Relaxed point defects in Lu15Co16Ni17 (R-3m)

Each is one defect in a periodic cell, named by the atoms that it adds and removes. Nearby atoms may have rearranged, and its site needn't be the most stable one. Unless it was free, the lattice is the bulk crystal's, which may come from another functional.

One Ni vacancy (Co48Lu45Ni50, net moment 63.1 μB), relaxed in r2SCAN:
143
Lattice="-7.4092 -4.2777 0 14.8184 0 0 2.4697 1.4259 32.5788" pbc="T T T"
Lu -2.533 -4.242 0
Lu 2.407 -4.241 0.001
Lu 7.346 -4.241 0.006
Co -0.092 -2.797 0.055
Co 4.892 -2.8 0.056
Co 9.807 -2.841 0.053
Co -1.318 -2.091 1.953
Co 1.186 -2.089 1.962
Co 3.619 -2.087 1.957
Co 6.128 -2.093 1.951
Co 8.559 -2.095 1.958
Co 11.07 -2.095 1.96
Co 2.405 0.018 1.953
Co 7.341 0.014 1.961
Co 12.289 0.015 1.961
Lu 4.873 0.037 3.374
Lu 9.813 0.037 3.358
Lu 14.754 0.037 3.383
Co 2.401 -1.386 3.974
Co 7.343 -1.391 3.972
Co 12.284 -1.39 3.972
Lu -0.062 -2.822 4.536
Lu 4.874 -2.816 4.529
Lu 9.819 -2.812 4.536
Co -2.471 -2.844 6.081
Co 2.466 -2.843 6.073
Co 7.405 -2.843 6.083
Co 1.234 -0.714 6.059
Co 3.695 -0.716 6.075
Co 6.176 -0.721 6.062
Co 8.635 -0.717 6.079
Co 11.122 -0.712 6.06
Co 13.574 -0.714 6.084
Lu 4.973 -2.873 7.639
Lu -4.886 -2.867 7.653
Lu 0.041 -2.892 7.653
Ni 0.064 -0.037 8.146
Ni 9.924 -0.023 8.15
Ni 4.981 -0.029 8.15
Lu 2.528 -1.46 8.717
Lu 7.46 -1.472 8.735
Lu -2.405 -1.449 8.734
Ni -6.138 -3.614 10.182
Ni -3.654 -3.576 10.206
Ni -1.199 -3.592 10.204
Ni 1.27 -3.603 10.206
Ni 3.74 -3.57 10.219
Ni 4.961 -1.454 10.219
Ni 0.061 -1.433 10.182
Ni 9.92 -1.443 10.203
Lu -2.449 -1.446 11.76
Lu 2.491 -1.438 11.756
Lu 7.437 -1.434 11.761
Ni -4.918 -2.874 12.219
Ni 0.03 -2.86 12.219
Ni 4.955 -2.861 12.207
Lu 0.037 -0.022 12.748
Lu 4.974 -0.015 12.757
Lu 9.909 -0.022 12.756
Ni 6.213 -2.162 14.248
Ni 12.388 -0.022 14.248
Ni -3.668 -2.159 14.255
Ni -1.198 -2.156 14.259
Ni 1.27 -2.158 14.258
Ni 3.75 -2.165 14.263
Ni 8.678 -2.162 14.259
Ni 2.504 -0.021 14.258
Ni 7.445 -0.021 14.255
Lu 0.035 -0.02 15.781
Lu 4.976 -0.019 15.786
Lu 9.913 -0.022 15.786
Ni -2.436 -1.444 16.286
Ni 2.506 -1.447 16.282
Ni 7.442 -1.446 16.286
Lu -4.905 -2.872 16.794
Lu 0.035 -2.871 16.794
Lu 4.975 -2.873 16.794
Ni -2.437 -2.87 18.315
Ni 2.503 -2.871 18.314
Ni 7.441 -2.871 18.315
Ni -1.202 -0.731 18.315
Ni 1.268 -0.732 18.312
Ni 3.738 -0.731 18.314
Ni 6.206 -0.731 18.315
Ni 8.676 -0.731 18.315
Ni 11.145 -0.731 18.315
Lu -4.909 -2.869 19.826
Lu 0.031 -2.869 19.826
Lu 4.97 -2.869 19.827
Ni 0.031 -0.017 20.351
Ni 4.969 -0.017 20.353
Ni 9.909 -0.017 20.353
Lu -2.439 -1.443 20.827
Lu 2.5 -1.443 20.827
Lu 7.439 -1.443 20.827
Ni 0.03 -1.446 22.373
Ni 4.969 -1.446 22.373
Ni 9.909 -1.446 22.373
Ni 1.267 0.698 22.373
Ni 3.73 0.699 22.375
Ni 6.207 0.698 22.373
Ni 8.669 0.699 22.375
Ni 11.146 0.698 22.373
Ni 13.609 0.699 22.374
Lu -2.44 -1.443 23.846
Lu 2.498 -1.442 23.846
Lu 7.44 -1.442 23.847
Ni -4.914 -2.866 24.432
Ni 0.025 -2.866 24.431
Ni 4.965 -2.866 24.431
Lu 0.026 -0.014 24.926
Lu 4.966 -0.016 24.925
Lu 9.907 -0.015 24.926
Co -1.247 -2.131 26.505
Co 1.237 -2.132 26.512
Co 3.692 -2.131 26.506
Co 6.176 -2.131 26.514
Co 8.632 -2.131 26.506
Co 11.115 -2.132 26.512
Co 2.465 -0.004 26.513
Co 7.405 -0.004 26.511
Co 12.344 -0.004 26.514
Lu 4.895 0.025 28.045
Lu 9.837 0.026 28.046
Lu 14.773 0.027 28.046
Co 2.421 -1.398 28.614
Co 7.363 -1.397 28.614
Co 12.302 -1.399 28.614
Lu -0.048 -2.824 29.205
Lu 4.892 -2.823 29.222
Lu 9.831 -2.824 29.208
Co -2.523 -2.8 30.631
Co 2.413 -2.797 30.624
Co 7.36 -2.798 30.625
Co 1.197 -0.691 30.632
Co 3.63 -0.69 30.625
Co 6.14 -0.689 30.621
Co 8.572 -0.694 30.633
Co 11.076 -0.694 30.622
Co 13.513 -0.696 30.623
Co 9.793 0.028 32.529
Co 14.78 0.023 32.53
Co 4.87 0.064 32.53
